Relaxed point defects in Sr3AlGaP4 (C2)

Each is one defect in a periodic cell, named by the atoms that it adds and removes. Nearby atoms may have rearranged, and its site needn't be the most stable one. Unless it was free, the lattice is the bulk crystal's, which may come from another functional.

One interstitial Ga atom (Al6Ga7P24Sr18, charge +3), relaxed in r2SCAN+rVV10:
55
Lattice="0 10.17 0 -6.6879 5.085 6.6048 13.0565 0 6.6782" pbc="T T T"
P -1.43 3.186 1.642
Sr 1.628 3.945 1.603
P 1.487 6.896 1.698
Al 3.786 6.398 2.209
P 1.859 0.891 2.302
Ga -0.076 1.952 3.313
Sr -0.071 8.869 3.32
Sr 6.575 4.115 3.392
P -2.013 11.071 4.331
P 4.36 5.912 4.446
Al -3.944 6.403 4.438
Al 2.636 11.375 4.55
P 4.912 1.798 4.816
Sr 4.896 8.827 4.834
P -1.64 6.899 4.939
P 1.302 3.198 4.984
Sr -1.783 3.96 5.011
P -5.011 8.472 5.05
Sr -5.049 11.563 5.099
P 8.047 8.347 5.211
Sr 8.114 1.337 5.304
Ga 3.837 3.851 5.435
P -4.646 4.342 5.42
Sr 1.55 6.349 5.483
Ga 10.381 8.948 5.534
P 1.977 9.328 5.5
P 8.748 4.265 5.58
Ga -2.686 8.956 5.558
Sr 6.449 6.025 6.668
Sr -0.106 11.17 6.704
P 4.158 4.267 7.736
Ga -4.162 14.035 7.667
Sr 11.361 6.342 7.846
Ga 2.515 8.948 7.784
P 10.92 9.328 7.823
P -2.203 9.435 7.809
Ga 9.077 3.843 7.879
Sr 4.786 11.501 8.02
P 4.851 8.339 8.096
Sr -1.792 6.48 8.154
P -1.83 13.551 8.186
P 1.351 6.915 8.546
Sr 8.002 8.817 8.465
P 7.988 11.968 8.5
Sr 1.35 13.948 8.724
Al 3.658 6.349 8.807
Al 10.261 11.366 8.772
P 8.559 5.904 8.875
P 1.945 11.008 8.862
Sr 6.334 4.107 9.908
P 4.269 5.922 11.059
Al 2.557 11.44 11.121
Sr 4.869 8.861 11.185
P 4.866 12.003 11.385
Sr 6.31 6.068 13.217

One interstitial Ga atom (Al6Ga7P24Sr18, charge +2, atomic moments summing to 0.5 μB), relaxed in r2SCAN+rVV10:
55
Lattice="0 10.17 0 -6.6879 5.085 6.6048 13.0565 0 6.6782" pbc="T T T"
P -1.542 3.236 1.62
Sr 1.592 3.924 1.653
P 1.5 6.894 1.717
Al 3.8 6.377 2.217
P 1.933 0.842 2.271
Ga -0.066 1.942 3.304
Sr -0.069 8.886 3.315
Sr 6.551 4.114 3.368
Al -3.962 6.391 4.427
P -2.053 11.035 4.363
P 4.375 5.918 4.459
Al 2.657 11.38 4.531
P 4.931 1.801 4.826
Sr 4.909 8.833 4.811
Sr -1.758 3.946 4.941
P -1.657 6.903 4.916
P 1.394 3.228 5.02
P -5.058 8.443 5.07
Sr -5.052 11.543 5.122
P 8.046 8.359 5.192
Sr 8.104 1.341 5.299
P -4.633 4.329 5.434
Sr 1.548 6.349 5.437
Ga 3.815 3.856 5.481
P 8.669 4.28 5.527
Ga -2.728 8.954 5.548
Ga 10.375 8.955 5.546
P 1.991 9.325 5.483
Sr 13 0.982 6.65
Sr 6.445 6.028 6.668
Sr -0.108 11.158 6.681
Ga -4.11 14.026 7.684
Ga 9.091 3.869 7.818
P 4.216 4.279 7.781
Ga 2.529 8.949 7.767
P 10.903 9.338 7.839
P -2.224 9.409 7.804
Sr 11.359 6.355 7.906
Sr 4.799 11.508 8.026
Sr -1.78 6.45 8.137
P 4.856 8.35 8.119
P -1.774 13.504 8.163
P 1.371 6.91 8.525
Sr 7.987 8.836 8.481
P 7.973 11.984 8.495
Sr 1.379 13.946 8.668
Al 3.681 6.351 8.831
P 1.945 11.012 8.833
Al 10.245 11.389 8.797
P 8.533 5.924 8.86
Sr 6.356 4.115 9.928
P 4.28 5.933 11.087
Al 2.535 11.443 11.097
Sr 4.83 8.868 11.244
P 4.847 12 11.413

One interstitial Al atom (Al7Ga6P24Sr18, charge +3), relaxed in r2SCAN+rVV10:
55
Lattice="0 10.17 0 -6.6879 5.085 6.6048 13.0565 0 6.6782" pbc="T T T"
Sr 1.639 3.961 1.591
P -1.405 3.19 1.684
P 1.49 6.9 1.683
Al 3.785 6.399 2.21
P 1.832 0.883 2.297
Al -0.073 1.941 3.313
Sr -0.073 8.834 3.32
Sr 6.571 4.118 3.396
P -1.981 11.067 4.337
Al -3.944 6.404 4.433
P 4.345 5.905 4.45
Al 2.616 11.371 4.54
P 4.894 1.796 4.813
Sr 4.888 8.821 4.838
P 1.27 3.196 4.947
Sr -1.797 3.97 5.032
P -1.644 6.899 4.953
P -5.01 8.473 5.045
Sr -5.032 11.562 5.088
P 8.05 8.347 5.215
Sr 8.115 1.338 5.306
Ga 3.814 3.842 5.436
P -4.654 4.346 5.417
Sr 1.542 6.345 5.497
Ga 10.386 8.95 5.534
P 1.967 9.325 5.501
P 8.75 4.265 5.58
Ga -2.683 8.961 5.56
Sr 6.448 6.024 6.666
Sr -0.102 11.176 6.722
P 4.154 4.265 7.735
Ga -4.164 14.044 7.665
Sr 11.367 6.34 7.832
Ga 2.513 8.948 7.784
P 10.931 9.329 7.822
P -2.199 9.435 7.811
Ga 9.089 3.841 7.877
Sr 4.789 11.502 8.017
P 4.852 8.338 8.089
Sr -1.804 6.477 8.164
P -1.829 13.551 8.193
Sr 8.012 8.818 8.459
P 8.005 11.967 8.505
P 1.349 6.916 8.554
Sr 1.352 13.95 8.739
Al 3.658 6.348 8.803
Al 10.281 11.367 8.784
P 8.568 5.905 8.867
P 1.95 11.008 8.865
Sr 6.337 4.113 9.901
P 4.269 5.924 11.054
Al 2.561 11.44 11.123
Sr 4.868 8.864 11.171
P 4.87 12.006 11.377
Sr 6.307 6.08 13.201

One interstitial Al atom (Al7Ga6P24Sr18, charge +2, atomic moments summing to 0.4 μB), relaxed in r2SCAN+rVV10:
55
Lattice="0 10.17 0 -6.6879 5.085 6.6048 13.0565 0 6.6782" pbc="T T T"
Sr 1.597 3.944 1.633
P -1.469 3.224 1.719
P 1.504 6.893 1.684
Al 3.798 6.38 2.212
P 1.879 0.832 2.285
Al -0.046 1.923 3.304
Sr -0.068 8.829 3.307
Sr 6.549 4.119 3.371
P -1.974 11.039 4.347
Al -3.963 6.401 4.422
P 4.355 5.908 4.458
Al 2.634 11.363 4.528
P 4.905 1.794 4.822
Sr 4.893 8.822 4.818
P 1.327 3.21 4.945
P -1.658 6.899 4.938
Sr -1.776 3.962 4.969
P -5.035 8.467 5.06
Sr -5.028 11.552 5.096
P 8.045 8.362 5.201
Sr 8.105 1.353 5.305
P -4.644 4.343 5.437
Ga 3.796 3.844 5.475
P 8.669 4.287 5.52
Sr 1.543 6.329 5.474
Ga 10.38 8.957 5.545
P 1.976 9.312 5.49
Ga -2.7 8.962 5.551
Sr 6.446 6.022 6.668
Sr -0.1 11.162 6.704
Ga -4.119 14.029 7.682
Ga 9.118 3.879 7.816
P 4.192 4.278 7.775
Ga 2.52 8.948 7.771
P 10.919 9.334 7.833
P -2.214 9.414 7.806
Sr 11.349 6.325 7.878
Sr 4.806 11.514 8.026
P 4.85 8.349 8.108
Sr -1.811 6.451 8.155
P -1.775 13.51 8.169
P 1.358 6.912 8.542
Sr 7.999 8.838 8.472
P 8.002 11.991 8.499
Sr 1.37 13.949 8.703
Al 3.67 6.353 8.826
P 1.954 11.017 8.833
Al 10.275 11.389 8.8
P 8.525 5.932 8.859
Sr 6.357 4.12 9.92
P 4.276 5.939 11.081
Al 2.536 11.446 11.099
Sr 4.828 8.876 11.214
P 4.852 12.004 11.4
Sr 6.311 6.091 13.242

P in place of one Sr atom (Al6Ga6P25Sr17, charge +1), relaxed in r2SCAN+rVV10:
54
Lattice="0 10.17 0 -6.6879 5.085 6.6048 13.0565 0 6.6782" pbc="T T T"
Sr -1.486 6.597 1.67
Sr 1.536 3.74 1.826
P 1.574 6.777 1.755
Al 3.848 6.267 2.18
P 1.685 10.777 2.423
Sr 6.498 4.062 3.361
P 0.29 9.544 3.675
P -1.62 10.728 4.221
Al -3.936 6.294 4.442
P 4.38 5.937 4.451
Al 2.645 11.589 4.513
Sr -1.665 3.719 4.682
Sr 4.922 8.856 4.689
P 4.926 1.821 4.841
P -1.643 6.748 4.873
Sr 1.407 6.558 4.986
P 1.444 3.36 5.122
P -5.008 8.368 5.086
P 8.031 8.358 5.108
Sr -5.097 11.448 5.22
Sr 8.133 1.31 5.344
Ga -2.634 8.856 5.44
P 1.933 9.501 5.36
P -4.552 4.224 5.472
P 8.603 4.256 5.498
Ga 10.361 8.959 5.513
Ga 3.762 3.932 5.557
Sr 6.458 6.058 6.649
Sr -0.11 11.181 6.706
Ga 9.201 3.902 7.774
P 4.322 4.27 7.818
Ga 2.443 8.927 7.796
P -2.223 9.286 7.754
P 10.887 9.363 7.769
Ga -4.103 13.934 7.755
Sr -1.748 6.338 7.971
P 4.776 8.378 8.024
P 11.512 3.29 8.137
Sr 4.831 11.487 8.105
P -1.747 13.426 8.116
P 1.353 6.879 8.398
Sr 8.031 8.846 8.497
Sr 1.435 13.961 8.495
P 8.103 11.986 8.61
P 8.581 5.925 8.845
Al 3.682 6.346 8.784
P 1.931 10.998 8.823
Al 10.415 11.408 8.753
Sr 6.438 4.094 9.946
P 4.289 5.943 11.032
Al 2.534 11.417 11.101
Sr 4.821 8.871 11.427
P 4.841 11.978 11.462
Sr 6.317 5.982 13.242

P in place of one Sr atom (Al6Ga6P25Sr17, charge +3), loosely relaxed in r2SCAN+rVV10:
54
Lattice="0 10.17 0 -6.6879 5.085 6.6048 13.0565 0 6.6782" pbc="T T T"
Sr 0.039 0.767 0.201
P 1.562 6.786 1.696
Sr 1.541 3.719 1.921
Al 3.855 6.278 2.16
P 1.943 10.615 2.563
P -0.99 9.007 3.234
Sr 6.491 4.128 3.379
Al -3.978 6.374 4.35
P -2.043 10.719 4.262
P 4.397 6.01 4.455
P -1.653 7.116 4.549
P 1.893 9.621 4.55
Al 2.782 11.743 4.556
Sr -1.559 3.716 4.684
Sr 4.917 8.917 4.66
P 5.034 1.903 4.904
Sr 1.473 6.668 4.995
P 1.493 3.439 5.145
P 8.084 8.324 5.109
P -5.151 8.302 5.215
Sr -5.056 11.493 5.178
Sr 8.114 1.297 5.297
P -4.387 4.315 5.457
P 8.633 4.254 5.455
Ga 10.39 8.84 5.485
Ga 3.809 4.031 5.598
Ga -2.915 8.906 5.646
Sr -0.013 10.946 6.489
Sr 6.47 6.058 6.634
Ga 9.151 3.892 7.737
Ga -3.973 13.91 7.737
P -2.219 9.253 7.824
P 4.36 4.247 7.871
Sr 11.496 6.424 8.003
P 10.786 9.356 7.966
P -1.641 13.343 8.012
Sr -1.758 6.317 8.123
Sr 4.887 11.481 8.076
P 11.478 3.26 8.194
P 4.903 8.297 8.269
Ga 2.682 8.828 8.343
Sr 1.428 13.902 8.403
P 1.426 6.875 8.458
P 7.976 12.016 8.48
Sr 7.933 8.842 8.669
P 1.969 10.96 8.749
P 8.569 5.946 8.779
Al 10.224 11.506 8.792
Al 3.746 6.234 8.936
Sr 6.481 4.127 9.986
Al 2.564 11.395 11.057
P 4.341 5.862 11.23
P 4.886 11.934 11.433
Sr 4.851 8.786 11.559

P in place of one Sr atom (Al6Ga6P25Sr17, charge -1), relaxed in r2SCAN+rVV10:
54
Lattice="0 10.17 0 -6.6879 5.085 6.6048 13.0565 0 6.6782" pbc="T T T"
P 2.169 3.115 1.693
P 1.496 7.028 1.827
Al 3.675 6.252 2.251
P 2.201 1.048 2.423
Sr 6.398 3.946 3.323
Sr -0.013 9.271 3.258
Al -3.906 6.367 4.283
Sr -1.511 3.751 4.425
P -2.148 11.045 4.402
P 4.356 5.833 4.465
P -1.593 6.908 4.657
Al 2.618 11.496 4.725
Sr 4.856 8.853 4.775
P 4.941 1.795 5.01
Sr 1.49 6.337 5.123
P 8.052 8.351 5.166
Sr 8.099 1.307 5.332
Ga -2.833 8.945 5.308
Sr -5.019 11.455 5.322
P 8.536 4.237 5.422
P 1.425 3.234 5.526
P -4.424 4.367 5.477
P 1.955 9.341 5.514
Ga 10.399 8.965 5.56
Ga 3.751 3.848 5.684
Sr 6.412 6.002 6.65
Sr -6.458 6.411 6.698
Sr -0.229 11.095 6.713
Ga 9.073 3.826 7.701
Sr -1.75 6.27 7.748
P -2.579 9.177 7.708
Ga 2.503 8.902 7.772
P 10.989 9.405 7.804
Ga -3.985 14.073 7.751
P 4.34 4.263 7.938
P 11.356 3.3 8.047
Sr 11.484 6.385 8.036
P 4.833 8.328 8.127
Sr 4.807 11.474 8.152
P -1.728 13.345 8.243
P 1.364 6.837 8.442
Sr 8.036 8.851 8.366
P 7.948 11.957 8.517
Sr 1.414 13.901 8.596
P 8.53 5.887 8.75
Al 10.29 11.448 8.795
Al 3.698 6.325 8.893
P 1.877 10.932 8.863
Sr 6.472 4.111 10.059
Al 2.486 11.405 11.102
P 4.322 5.947 11.153
Sr 4.79 8.864 11.339
P 7.98 8.403 11.393
P 4.811 11.973 11.472

P in place of one Sr atom (Al6Ga6P25Sr17, charge -3), relaxed in r2SCAN+rVV10:
54
Lattice="0 10.17 0 -6.6879 5.085 6.6048 13.0565 0 6.6782" pbc="T T T"
P -0.971 1.844 0.984
Sr 1.47 3.502 1.644
P -1.594 3.773 1.731
P 1.597 6.904 1.777
Al 3.881 6.278 2.146
P 2.486 0.798 2.193
Sr -0.015 9.546 2.809
P 4.467 5.895 4.417
P -2.125 11.038 4.376
Al 2.8 11.437 4.446
Al -3.969 6.371 4.487
Sr 4.935 8.873 4.545
P -1.616 6.959 4.651
Sr -1.58 3.79 4.784
P 5.067 1.797 5.008
Sr 1.515 6.447 4.957
P 7.968 8.259 5.022
P 1.563 3.259 5.075
P -5.014 8.456 5.086
Sr -5.02 11.527 5.221
P 2.054 9.359 5.316
Ga -2.707 9.006 5.419
Sr 8.107 1.247 5.542
P 8.624 4.211 5.54
P -4.458 4.289 5.478
Ga 10.276 8.887 5.501
Ga 3.853 3.868 5.564
Sr -0.055 11.05 6.55
Sr 6.453 6.046 6.653
Ga 2.56 8.932 7.597
Sr -1.588 6.41 7.728
Ga -3.872 14.008 7.696
P 4.361 4.259 7.837
P 10.531 9.122 7.797
P -2.213 9.315 7.753
Ga 9.106 3.969 7.893
P -1.553 13.344 8.042
Sr 11.377 6.527 8.104
P 4.828 8.329 8.133
P 1.39 6.866 8.213
Sr 4.859 11.472 8.202
Sr 1.481 13.918 8.493
P 8.026 12.037 8.595
Sr 7.803 8.812 8.678
Al 3.651 6.319 8.809
P 1.942 10.935 8.777
Al 10.26 11.206 8.779
P 8.401 5.968 8.914
Sr -0.111 9.048 9.933
Sr 6.367 4.212 10.2
P 4.105 5.867 11.042
Al 2.532 11.33 11.052
P 4.82 11.925 11.425
Sr 4.923 8.575 11.822

P in place of one Sr atom (Al6Ga6P25Sr17, charge -5), loosely relaxed in r2SCAN+rVV10:
54
Lattice="0 10.17 0 -6.6879 5.085 6.6048 13.0565 0 6.6782" pbc="T T T"
Sr -0.076 0.821 0.331
P 1.676 6.734 1.694
Sr 1.691 3.695 1.77
Sr -1.48 6.625 1.865
P 2.316 0.797 2.143
P -0.604 9.149 3.639
P 4.371 5.929 4.376
Sr 4.968 8.836 4.39
Al 2.759 11.432 4.395
Al -4.043 6.249 4.542
P -2.671 11.375 4.721
P 5.058 1.87 4.804
Sr -1.752 3.735 4.761
Sr 1.269 6.782 4.757
P 7.809 8.298 4.809
P 1.538 3.276 5.007
P -1.768 6.508 5.059
P -5.008 8.363 5.093
Sr 8.147 1.247 5.249
Ga -2.496 8.973 5.218
P 8.588 4.291 5.447
Ga 3.805 3.923 5.473
P -4.769 4.22 5.484
P 2.335 9.378 5.485
Ga 10.14 8.939 5.919
Sr -0.1 10.936 6.138
Sr 6.455 6.142 6.603
P -2.061 9.257 7.644
Ga 9.161 3.935 7.727
Ga 2.747 8.926 7.728
Ga -3.998 13.969 7.687
P 4.367 4.288 7.784
Sr 4.88 11.453 7.911
Sr -1.566 6.355 8.008
P -1.635 13.359 7.959
P 11.476 3.334 8.179
P 5.018 8.327 8.34
Sr 1.443 13.884 8.268
P 1.523 6.892 8.429
P 7.959 12.008 8.381
Sr 8.137 8.908 8.571
P 11.109 9.435 8.57
Al -2.716 11.301 8.628
P 2.012 10.987 8.694
P 8.541 5.928 8.86
Al 3.797 6.328 8.957
Al 10.241 11.582 9.122
Sr -0.094 9.229 9.852
Sr 6.349 4.093 9.991
Al 2.489 11.469 10.982
P 4.333 5.898 11.211
Sr 4.853 8.834 11.502
P 4.722 12.01 11.586
Sr 7.677 11.466 11.958

P in place of one Sr atom (Al6Ga6P25Sr17, charge +4, atomic moments summing to 0.5 μB), loosely relaxed in r2SCAN+rVV10:
54
Lattice="0 10.17 0 -6.6879 5.085 6.6048 13.0565 0 6.6782" pbc="T T T"
Sr 0.066 0.795 0.145
P 1.571 6.819 1.693
Sr 1.531 3.759 1.898
Al 3.856 6.286 2.181
P 2.063 10.661 2.44
Sr 6.484 4.1 3.415
P -1.036 9.032 3.382
Al -3.966 6.394 4.328
P 1.671 9.62 4.288
P -2.084 10.756 4.341
Al 2.697 1.59 4.509
P 4.396 6 4.475
P -1.63 7.154 4.592
Sr -1.555 3.71 4.662
Sr 4.906 8.896 4.65
P 4.95 1.846 4.922
Sr 1.495 6.629 5.023
P 1.467 3.449 5.147
Sr -5.087 11.498 5.144
P -5.15 8.307 5.195
P 8.078 8.323 5.153
Sr 8.107 1.293 5.301
P -4.366 4.318 5.402
P 8.631 4.243 5.468
Ga 10.391 8.838 5.46
Ga 3.792 4.01 5.61
Ga -2.952 8.921 5.709
Sr -0.016 10.952 6.534
Sr 6.468 6.053 6.651
Ga -3.926 13.875 7.639
Ga 9.17 3.878 7.745
P 4.358 4.235 7.872
P -2.217 9.257 7.863
Sr 11.511 6.425 8.002
P 10.897 9.362 8.028
P -1.618 13.336 8.025
Sr -1.699 6.328 8.112
Sr 4.888 11.467 8.096
P 11.502 3.257 8.195
P 4.898 8.292 8.271
Ga 2.68 8.825 8.381
Sr 1.444 13.899 8.437
P 1.426 6.87 8.465
P 8.005 11.994 8.479
Sr 7.962 8.84 8.628
P 8.594 5.946 8.767
P 1.957 10.954 8.772
Al 10.259 11.512 8.82
Al 3.747 6.228 8.932
Sr 6.486 4.121 9.965
Al 2.555 11.388 11.08
P 4.339 5.856 11.232
P 4.876 11.937 11.437
Sr 4.849 8.785 11.554

P in place of one Sr atom (Al6Ga6P25Sr17, charge +2, atomic moments summing to 0.5 μB), loosely relaxed in r2SCAN+rVV10:
54
Lattice="0 10.17 0 -6.6879 5.085 6.6048 13.0565 0 6.6782" pbc="T T T"
Sr -0.017 0.8 0.176
Sr -1.523 6.569 1.666
P 1.588 6.737 1.746
Sr 1.569 3.7 1.912
Al 3.881 6.249 2.165
P 1.959 10.595 2.545
P -0.855 9.45 2.767
Sr 6.479 4.104 3.361
P -2.004 10.695 4.175
P 4.411 6.009 4.468
Al -3.961 6.231 4.487
P 1.922 9.612 4.523
Al 2.804 11.736 4.545
Sr 4.938 8.924 4.6
Sr -1.638 3.703 4.75
P 5.045 1.901 4.921
P -1.679 6.737 4.903
Sr 1.416 6.658 4.968
P 1.497 3.414 5.127
P 8.09 8.341 5.06
Sr -5.07 11.406 5.249
Sr 8.128 1.294 5.324
P -5.096 8.243 5.272
Ga 10.401 8.881 5.426
P -4.561 4.168 5.489
P 8.612 4.268 5.462
Ga -2.755 8.776 5.533
Ga 3.812 4.029 5.592
Sr -0.003 10.932 6.455
Sr 6.501 6.102 6.66
Ga -4 13.856 7.728
Ga 9.149 3.949 7.751
P -2.191 9.266 7.771
P 10.634 9.441 7.829
P 4.363 4.27 7.854
Sr -1.739 6.311 8.016
P -1.648 13.325 8.004
Sr 4.879 11.494 8.074
P 11.465 3.293 8.212
P 4.912 8.336 8.261
Ga 2.685 8.847 8.312
P 1.442 6.892 8.431
Sr 1.438 13.916 8.376
P 7.923 12.048 8.473
P 1.958 10.967 8.745
Sr 7.915 8.834 8.827
Al 10.164 11.566 8.767
P 8.573 5.955 8.86
Al 3.758 6.267 8.903
Sr 6.46 4.107 9.981
Al 2.569 11.402 11.057
P 4.345 5.907 11.166
P 4.875 11.941 11.472
Sr 4.847 8.832 11.637

P in place of one Sr atom (Al6Ga6P25Sr17, charge -2, atomic moments summing to 0.5 μB), loosely relaxed in r2SCAN+rVV10:
54
Lattice="0 10.17 0 -6.6879 5.085 6.6048 13.0565 0 6.6782" pbc="T T T"
Sr 1.479 3.516 1.588
P -1.581 3.706 1.647
P 1.591 6.892 1.786
P 2.398 0.801 2.196
Al 3.875 6.279 2.158
Sr 0.005 9.406 2.901
P -2.086 11.052 4.324
P 4.468 5.902 4.434
Al 2.776 11.442 4.45
Al -3.957 6.376 4.483
Sr 4.94 8.875 4.559
P -1.597 6.952 4.662
Sr -1.571 3.803 4.783
P 5.047 1.817 5.001
Sr 1.536 6.436 5.008
P -5.006 8.468 5.048
P 1.556 3.268 5.093
P 7.985 8.282 5.051
Sr -4.99 11.537 5.224
Ga -2.693 9.012 5.395
P 2.067 9.354 5.353
Sr 8.094 1.268 5.485
P 8.644 4.222 5.544
P -4.445 4.295 5.473
Ga 10.288 8.873 5.544
Ga 3.84 3.883 5.589
Sr -0.057 11.061 6.557
Sr 6.448 6.044 6.66
P 12.005 1.819 7.497
Ga 2.555 8.924 7.638
P -2.221 9.327 7.732
Ga -3.893 14.01 7.698
Sr -1.624 6.408 7.769
P 10.59 9.097 7.839
Ga 9.082 3.945 7.891
P 4.356 4.279 7.884
Sr 11.388 6.491 8.076
P -1.576 13.357 8.054
P 4.832 8.334 8.196
Sr 4.849 11.489 8.177
P 1.393 6.864 8.3
Sr 1.464 13.916 8.475
Sr 7.825 8.804 8.618
P 8.012 12.018 8.57
P 1.942 10.942 8.792
Al 10.222 11.182 8.757
P 8.425 5.955 8.91
Al 3.661 6.331 8.878
Sr -0.127 9.08 9.938
Sr 6.382 4.193 10.204
P 4.164 5.872 11.146
Al 2.527 11.354 11.062
P 4.827 11.929 11.435
Sr 4.923 8.68 11.58

P in place of one Ga atom (Al6Ga5P25Sr18, charge +1, atomic moments summing to 0.5 μB), loosely relaxed in r2SCAN+rVV10:
54
Lattice="0 10.17 0 -6.6879 5.085 6.6048 13.0565 0 6.6782" pbc="T T T"
P 1.475 6.825 1.805
Sr 1.535 3.743 1.874
P 2.153 0.827 2.097
Al 3.775 6.308 2.222
Sr -0.035 9.149 3.257
P -2.147 11.001 4.434
Al 2.687 11.395 4.449
P 4.428 5.918 4.463
Al -3.897 6.381 4.485
Sr -1.627 3.778 4.639
P 4.973 1.798 4.825
P -1.596 6.904 4.81
Sr 4.946 8.843 4.809
P 1.495 3.228 5.084
P -5.09 8.362 5.114
Sr 1.544 6.383 5.232
P 8.059 8.35 5.151
Sr -5.041 11.452 5.242
Sr 8.12 1.314 5.331
P 2.029 9.339 5.426
Ga 3.82 3.85 5.522
P 8.628 4.266 5.51
Ga 10.376 8.941 5.549
Ga -2.757 8.959 5.515
P -4.487 4.292 5.603
Sr -0.102 11.129 6.622
Sr 12.979 1.004 6.657
Sr 6.486 6.036 6.682
Ga 2.567 8.955 7.714
P -4.002 14.159 7.736
Ga 9.148 3.84 7.792
P 4.328 4.265 7.815
P -2.253 9.369 7.801
P 10.896 9.351 7.831
Sr 11.416 6.389 8.04
Sr -1.65 6.469 7.973
Sr 4.845 11.486 8.037
P 4.886 8.357 8.132
P -1.885 13.507 8.107
P 11.469 3.245 8.172
P 1.43 6.897 8.422
P 7.989 11.972 8.521
Sr 8.018 8.827 8.557
Sr 1.472 13.951 8.557
Al 3.73 6.343 8.817
P 1.953 11.004 8.81
P 8.542 5.857 8.935
Al 10.296 11.408 8.867
Sr -0.136 9.168 9.942
Sr 6.408 4.051 10.004
P 4.295 5.915 11.075
Al 2.532 11.422 11.082
Sr 4.815 8.865 11.324
P 4.841 11.973 11.462

P in place of one Al atom (Al5Ga6P25Sr18, charge +1, atomic moments summing to 0.4 μB), loosely relaxed in r2SCAN+rVV10:
54
Lattice="0 10.17 0 -6.6879 5.085 6.6048 13.0565 0 6.6782" pbc="T T T"
Sr -0.032 0.983 0.034
P 1.529 6.885 1.845
Sr 1.55 3.789 1.894
Al 3.848 6.315 2.216
P 2.132 0.799 2.324
Sr -0.118 9.134 3.276
P -2.178 11.005 4.431
P 4.416 5.907 4.475
Al -3.936 6.357 4.451
P 2.641 11.313 4.453
Sr -1.641 3.771 4.692
Sr 5.009 8.806 4.699
P 4.781 1.752 4.822
P -1.623 6.908 4.796
P 1.463 3.27 5.087
P -5.104 8.362 5.138
P 8.077 8.355 5.129
Sr 1.524 6.412 5.23
Sr 8.15 1.3 5.32
Sr -5.044 11.508 5.258
P 2.098 9.36 5.373
P -4.534 4.317 5.533
P 8.61 4.257 5.484
Ga 10.391 8.939 5.537
Ga -2.785 8.958 5.506
Ga 3.759 3.882 5.55
Sr -0.107 11.134 6.6
Sr 6.485 6.049 6.673
Ga 2.611 8.991 7.74
Ga 9.143 3.86 7.77
P 4.329 4.273 7.823
P -2.243 9.342 7.789
P 10.888 9.358 7.824
Ga -3.972 13.979 7.779
Sr -1.717 6.39 7.92
Sr 11.402 6.397 8.029
P 4.899 8.366 8.142
Sr 4.849 11.501 8.088
P -1.663 13.411 8.135
P 11.467 3.267 8.177
P 1.43 6.936 8.388
P 7.988 11.983 8.484
Sr 1.444 13.954 8.506
Sr 8.021 8.845 8.582
Al 3.736 6.351 8.825
P 1.945 11.009 8.795
P 8.548 5.905 8.869
Al 10.293 11.425 8.857
Sr -0.159 9.148 9.929
Sr 6.44 4.092 9.988
P 4.31 5.92 11.09
Al 2.534 11.416 11.067
Sr 4.825 8.852 11.371
P 4.845 11.969 11.45

Sr in place of one P atom (Al6Ga6P23Sr19, charge +1), loosely relaxed in r2SCAN+rVV10:
54
Lattice="0 10.17 0 -6.6879 5.085 6.6048 13.0565 0 6.6782" pbc="T T T"
Sr 1.604 3.756 1.793
P 1.524 6.896 1.845
P 2 0.859 2.129
Al 3.821 6.392 2.346
Sr -0.07 9.188 3.133
Sr 6.527 4.066 3.431
Sr -1.7 3.934 4.237
P -2.086 11.078 4.382
Al -3.853 6.415 4.484
Al 2.324 11.248 4.512
P 4.446 5.88 4.551
P 4.771 1.713 4.858
P -1.524 7.012 4.941
P 1.42 3.341 4.968
Sr 4.873 8.836 4.983
P -5.036 8.416 5.075
Sr 1.62 6.183 5.187
P 8.054 8.286 5.18
Sr -4.994 11.55 5.171
Sr 8.074 1.287 5.291
P -4.429 4.301 5.423
Ga 3.759 3.774 5.542
P 8.649 4.234 5.458
Ga 10.367 8.906 5.484
Ga -2.776 9.067 5.493
Sr 0.359 8.845 6.499
Sr 6.563 5.992 6.717
Sr -0.342 11.838 6.651
Ga 2.96 8.774 7.566
Ga 9.209 3.842 7.729
Ga -4.021 14.066 7.729
P 4.318 4.239 7.811
Sr 11.466 6.416 7.785
P 10.949 9.349 7.753
P -2.191 9.498 7.786
P 11.537 3.242 7.971
Sr 4.844 11.476 8.046
Sr -1.796 6.338 8.228
P 5.151 8.244 8.319
P 1.387 6.813 8.468
P 8.054 11.984 8.478
P -1.775 13.546 8.483
Sr 8.111 8.827 8.557
P 1.901 10.888 8.62
Al 3.747 6.308 8.832
Al 10.368 11.421 8.766
Sr 1.502 13.943 8.766
P 8.726 5.884 8.887
Sr 6.464 4.107 9.937
Al 2.49 11.356 10.937
P 4.268 5.879 11.079
Sr 4.848 8.819 11.336
P 4.821 11.963 11.31
Sr 6.406 6.039 13.189

Sr in place of one P atom (Al6Ga6P23Sr19, charge +3), loosely relaxed in r2SCAN+rVV10:
54
Lattice="0 10.17 0 -6.6879 5.085 6.6048 13.0565 0 6.6782" pbc="T T T"
Sr 1.296 4.091 1.286
P 1.472 6.939 1.683
Al 3.708 6.308 2.202
Sr -0.103 9.103 3.202
Sr 2.674 1.539 3.318
Al -3.926 6.331 4.268
P 4.398 5.874 4.407
P -2.14 10.952 4.374
Sr -1.618 3.714 4.494
P -1.596 6.895 4.544
Sr 4.954 8.832 4.798
P 8.071 8.312 5.111
Sr -4.997 11.606 5.07
Sr 1.559 6.425 5.159
P 4.884 1.771 5.278
P 8.633 4.255 5.33
Sr 8.147 1.296 5.356
P 1.424 3.277 5.4
P -4.422 4.328 5.384
Ga -2.811 8.881 5.413
P 1.969 9.477 5.4
Ga 10.389 8.931 5.49
Ga 3.784 3.957 5.634
Al 2.696 11.545 6.325
Sr 6.448 5.959 6.591
Sr -0.413 11.059 6.683
Sr -1.575 6.202 7.411
Ga 9.161 3.847 7.647
Ga 2.583 8.79 7.656
P -2.462 9.107 7.837
P 10.911 9.343 7.766
Ga -4.14 14.232 7.775
P 4.298 4.208 7.888
Sr 11.379 6.423 7.925
P 11.495 3.215 8.044
P 4.875 8.276 8.072
P -1.801 13.414 8.2
P 1.371 6.838 8.375
Sr 8.031 8.793 8.415
Sr 5.128 11.436 8.387
P 8.072 11.996 8.473
P 2.056 10.948 8.606
Sr 1.357 13.941 8.612
P 8.56 5.887 8.702
Al 3.707 6.283 8.829
Al 10.338 11.385 8.783
Sr 6.482 4.169 9.939
Sr -0.211 9.019 9.902
Al 2.583 11.444 11.016
P 4.295 5.898 11.079
Sr 4.828 8.79 11.302
P 4.878 11.969 11.422
P 7.948 8.352 11.614
Sr 6.387 5.961 13.193
